Relaxed structures: Cmce KO(010) on P21/c ZrO2(11-1)

2 cells of KO(010) on 2 of ZrO2(11-1), with [100] along [101]; the film is strained by +3.0% and +0.8% in the plane and −2.0% along its normal. The learned potential PET-MAD placed the film on the substrate, for up to three pairs of terminations. DFT then relaxed up to 6 Å on each side of the interface, with the rest of the substrate held and the rest of the film rigid, and the same atoms of each slab alone.

The interface (48 K, 144 O and 48 Zr atoms), relaxed in r2SCAN+rVV10:
240
Lattice="6.7735 0 0 -0.2732 13.1328 0 0 0 51.84" pbc="T T F"
O 4.405 2.139 6.701
O 0.881 8.705 6.701
O 1.409 1.271 7.149
O 4.66 7.837 7.149
O 6.147 4.508 7.236
O 2.624 11.074 7.236
O 6.006 0.114 7.629
Zr 6.158 2.23 7.592
O 2.483 6.681 7.629
Zr 2.635 8.797 7.592
O 3.123 4.295 7.849
O 6.373 10.862 7.849
Zr 4.511 5.889 7.868
Zr 0.987 12.456 7.868
Zr 3.013 2.236 8.132
Zr 1.161 5.181 8.147
Zr 6.263 8.803 8.132
Zr 4.411 11.747 8.147
O 3.235 0.074 8.663
O 6.485 6.64 8.663
O 1.008 3.197 8.846
O 4.258 9.763 8.846
O 4.978 2.363 9.198
O 1.455 8.929 9.198
O 4.263 6.176 9.836
O 0.74 12.743 9.836
O 1.466 5.456 10.229
O 4.716 12.023 10.229
O 2.77 2.034 10.423
O 6.02 8.6 10.423
Zr 6.24 6.392 10.768
Zr 2.717 12.959 10.768
O 6.053 4.342 10.916
O 2.53 10.908 10.916
Zr 1.247 3.399 11.004
Zr 4.497 9.965 11.004
Zr 4.729 2.778 11.19
Zr 1.206 9.344 11.19
O 6.696 1.851 11.319
O 3.173 8.418 11.319
Zr 2.964 6.395 11.461
Zr 6.215 12.961 11.461
O 3.222 4.189 11.784
O 6.472 10.755 11.784
O 4.497 0.752 11.966
O 0.974 7.318 11.966
O 4.926 6.53 12.344
O 1.403 13.096 12.344
O 1.028 3.821 13.029
O 4.278 10.387 13.029
O 4.98 3.032 13.406
O 1.457 9.599 13.406
O 2.736 6.17 13.596
O 5.986 12.737 13.596
Zr 2.99 3.955 13.927
Zr 6.24 10.522 13.927
O 2.789 1.919 14.083
O 6.039 8.486 14.083
Zr 4.752 1.017 14.191
Zr 1.229 7.583 14.191
Zr 1.475 0.35 14.349
Zr 4.726 6.917 14.349
O -0.085 6.014 14.457
O 3.165 12.581 14.457
Zr 6.487 3.979 14.612
Zr 2.964 10.545 14.612
O -0.032 1.763 14.943
O 3.218 8.33 14.943
O 4.497 4.901 15.133
O 0.974 11.468 15.133
O 1.676 4.113 15.511
O 4.926 10.679 15.511
O 4.551 1.404 16.195
O 1.028 7.971 16.195
O 1.73 0.616 16.573
O 4.98 7.182 16.573
O 6.259 3.754 16.763
O 2.736 10.32 16.763
Zr 6.514 1.538 17.094
Zr 2.99 8.105 17.094
O 2.789 6.069 17.25
O 6.039 12.636 17.25
Zr 4.752 5.167 17.357
Zr 1.229 11.733 17.357
Zr 1.475 4.5 17.515
Zr 4.726 11.067 17.515
O 3.438 3.598 17.623
O -0.085 10.164 17.623
Zr 3.237 1.562 17.779
Zr 6.487 8.128 17.779
O -0.032 5.913 18.11
O 3.218 12.479 18.11
O 1.247 2.485 18.3
O 4.497 9.051 18.3
O 5.2 1.696 18.678
O 1.676 8.263 18.678
O 4.551 5.554 19.362
O 1.028 12.12 19.362
O 4.957 11.352 19.709
O 1.742 4.769 19.779
O 3.008 1.357 19.949
O 6.256 7.888 19.929
Zr 2.985 12.261 20.224
Zr 6.522 5.684 20.288
O 6.317 3.651 20.425
O 2.762 10.24 20.36
Zr 4.729 9.307 20.478
Zr 1.492 2.77 20.581
Zr 5.001 2.102 20.705
Zr 1.441 8.676 20.664
O 0.171 1.173 20.785
O 3.436 7.744 20.757
Zr 6.455 12.267 20.903
Zr 3.316 5.724 21.003
O 3.491 3.526 21.316
O -0.119 10.061 21.251
O 4.74 0.036 21.483
O 1.279 6.616 21.484
O 1.661 12.476 21.823
O 5.278 5.841 21.932
O 4.438 9.674 22.474
O 1.313 3.084 22.621
O 1.681 8.926 22.729
O 5.218 2.22 22.861
O 6.2 12.013 23.013
O 3.116 5.621 23.253
Zr 3.317 3.235 23.468
Zr 6.337 9.853 23.48
Zr 5.043 0.304 23.603
Zr 1.488 6.963 23.588
O 6.322 7.784 23.808
Zr 1.435 12.739 23.761
O 3.118 1.202 23.931
Zr 3.118 9.862 24.014
O 3.399 11.927 23.984
Zr 5.123 6.046 24.116
O 0.348 5.399 24.336
O 0.143 0.946 24.526
Zr 0.213 3.197 24.451
O 1.184 10.81 24.461
O 4.94 4.035 24.568
O 2.486 8.026 24.963
O 4.95 9.87 24.968
O 2.124 3.397 25.079
O 4.758 6.479 26.055
K -0.151 8.397 26.485
O 6.694 3.171 26.567
K 4.116 2.513 26.673
K 2.28 5.404 26.699
K 1.381 0.792 26.909
O 3.7 13.09 26.939
K 3.257 9.432 27.132
O 0.91 10.496 27.251
O 4.423 7.04 27.355
O 0.864 3.159 27.705
K 5.62 11.72 28.241
O 4.067 0.653 28.277
K 5.882 5.041 28.296
O 0.943 9.619 28.473
K 2.368 11.773 28.786
K 5.864 1.835 29.668
K 2.351 2.14 29.695
K 2.545 8.051 29.744
K 5.883 8.382 29.746
O 4.126 10.329 30.024
O 0.48 12.96 30.026
O 4.268 3.898 30.094
O 0.66 6.271 30.086
O 0.898 0.573 31.317
O 4.165 3.02 31.323
O 0.761 7.139 31.317
O 4.028 9.586 31.323
K 2.463 5.077 31.737
K 2.326 11.644 31.737
K 5.852 5.079 31.765
K 5.716 11.646 31.765
K 2.531 1.793 33.03
K 5.919 1.795 33.003
K 2.394 8.359 33.03
K 5.782 8.361 33.003
O 0.834 3.855 33.45
O 4.095 6.303 33.444
O 0.697 10.422 33.45
O 3.958 12.869 33.444
O 4.284 0.573 34.704
O 0.778 3.02 34.709
O 4.148 7.139 34.704
O 0.642 9.586 34.709
K 5.85 5.077 35.124
K 5.713 11.644 35.124
K 2.466 5.079 35.151
K 2.329 11.646 35.151
K 2.532 1.795 36.39
K 5.917 1.793 36.416
K 2.396 8.361 36.39
K 5.781 8.359 36.416
O 4.221 3.855 36.837
O 0.708 6.303 36.83
O 4.084 10.422 36.837
O 0.572 12.869 36.83
O 0.898 0.573 38.09
O 4.165 3.02 38.096
O 0.761 7.139 38.09
O 4.028 9.586 38.096
K 2.463 5.077 38.511
K 5.852 5.079 38.538
K 2.326 11.644 38.511
K 5.716 11.646 38.538
K 2.531 1.793 39.803
K 5.919 1.795 39.776
K 2.394 8.359 39.803
K 5.782 8.361 39.776
O 0.834 3.855 40.223
O 4.095 6.303 40.217
O 0.697 10.422 40.223
O 3.958 12.869 40.217
O 4.26 0.589 41.467
O 0.8 3.006 41.472
O 4.124 7.155 41.467
O 0.663 9.572 41.472
K 2.463 5.082 41.828
K 5.847 5.08 41.791
K 2.326 11.648 41.828
K 5.71 11.646 41.791
K 2.534 1.793 43.246
K 2.397 8.36 43.246
K 5.923 1.804 43.272
K 5.786 8.37 43.272
O 4.179 3.975 43.523
O 0.732 6.184 43.517
O 4.042 10.541 43.523
O 0.595 12.75 43.517
O 0.887 0.43 44.801
O 4.188 3.164 44.805
O 0.751 6.996 44.801
O 4.051 9.73 44.805
K 2.436 5.053 45.089
K 5.828 5.107 45.131
K 2.299 11.619 45.089
K 5.691 11.674 45.131

The strained slab of Cmce KO(010) alone (48 K and 48 O atoms), relaxed in r2SCAN+rVV10:
96
Lattice="6.7735 0 0 -0.2732 13.1328 0 0 0 32" pbc="T T F"
K 2.018 1.265 6.715
K 5.401 2.306 6.669
K 1.891 7.848 6.704
K 5.268 8.876 6.667
O 0.856 3.611 6.906
O 4.154 6.536 6.914
O 0.718 10.187 6.906
O 4.015 13.098 6.918
O 4.071 0.699 8.218
O 0.625 2.896 8.214
O 3.934 7.269 8.214
O 0.491 9.465 8.211
K 5.884 5.189 8.449
K 2.504 4.972 8.46
K 2.368 11.538 8.465
K 5.746 11.756 8.452
K 2.493 1.84 9.888
K 5.877 1.772 9.928
K 5.742 8.339 9.926
K 2.358 8.404 9.887
O 0.732 6.294 10.248
O 0.597 12.86 10.248
O 4.198 3.883 10.254
O 4.062 10.449 10.254
O 0.906 0.581 11.492
O 4.173 3.028 11.498
O 0.769 7.147 11.492
O 4.037 9.594 11.498
K 2.471 5.085 11.913
K 5.861 5.087 11.94
K 2.335 11.652 11.913
K 5.724 11.654 11.94
K 2.539 1.801 13.205
K 5.927 1.803 13.178
K 2.402 8.367 13.205
K 5.791 8.369 13.178
O 0.842 3.864 13.625
O 4.103 6.311 13.619
O 0.705 10.43 13.625
O 3.967 12.877 13.619
O 4.293 0.581 14.879
O 0.787 3.028 14.885
O 4.156 7.147 14.879
O 0.65 9.594 14.885
K 2.474 5.087 15.326
K 5.858 5.085 15.299
K 2.337 11.654 15.326
K 5.721 11.652 15.299
K 2.54 1.803 16.565
K 5.926 1.801 16.592
K 2.404 8.369 16.565
K 5.789 8.367 16.592
O 4.229 3.864 17.012
O 0.717 6.311 17.006
O 4.092 10.43 17.012
O 0.58 12.877 17.006
O 0.906 0.581 18.266
O 4.173 3.028 18.271
O 0.769 7.147 18.266
O 4.037 9.594 18.271
K 2.471 5.085 18.686
K 5.861 5.087 18.713
K 2.335 11.652 18.686
K 5.724 11.654 18.713
K 2.539 1.801 19.978
K 5.927 1.803 19.952
K 2.402 8.367 19.978
K 5.791 8.369 19.952
O 0.842 3.864 20.398
O 4.103 6.311 20.392
O 0.705 10.43 20.398
O 3.967 12.877 20.392
O 4.269 0.597 21.642
O 0.808 3.014 21.647
O 4.132 7.163 21.642
O 0.672 9.58 21.647
K 2.471 5.09 22.004
K 5.855 5.088 21.966
K 2.334 11.656 22.004
K 5.718 11.654 21.966
K 2.542 1.801 23.421
K 5.931 1.812 23.447
K 2.405 8.368 23.421
K 5.794 8.378 23.447
O 4.187 3.983 23.698
O 0.74 6.192 23.692
O 4.05 10.549 23.698
O 0.604 12.758 23.692
O 0.896 0.438 24.977
O 4.196 3.172 24.98
O 0.759 7.004 24.977
O 4.059 9.738 24.98
K 2.444 5.061 25.264
K 5.836 5.115 25.306
K 2.308 11.627 25.264
K 5.699 11.682 25.306
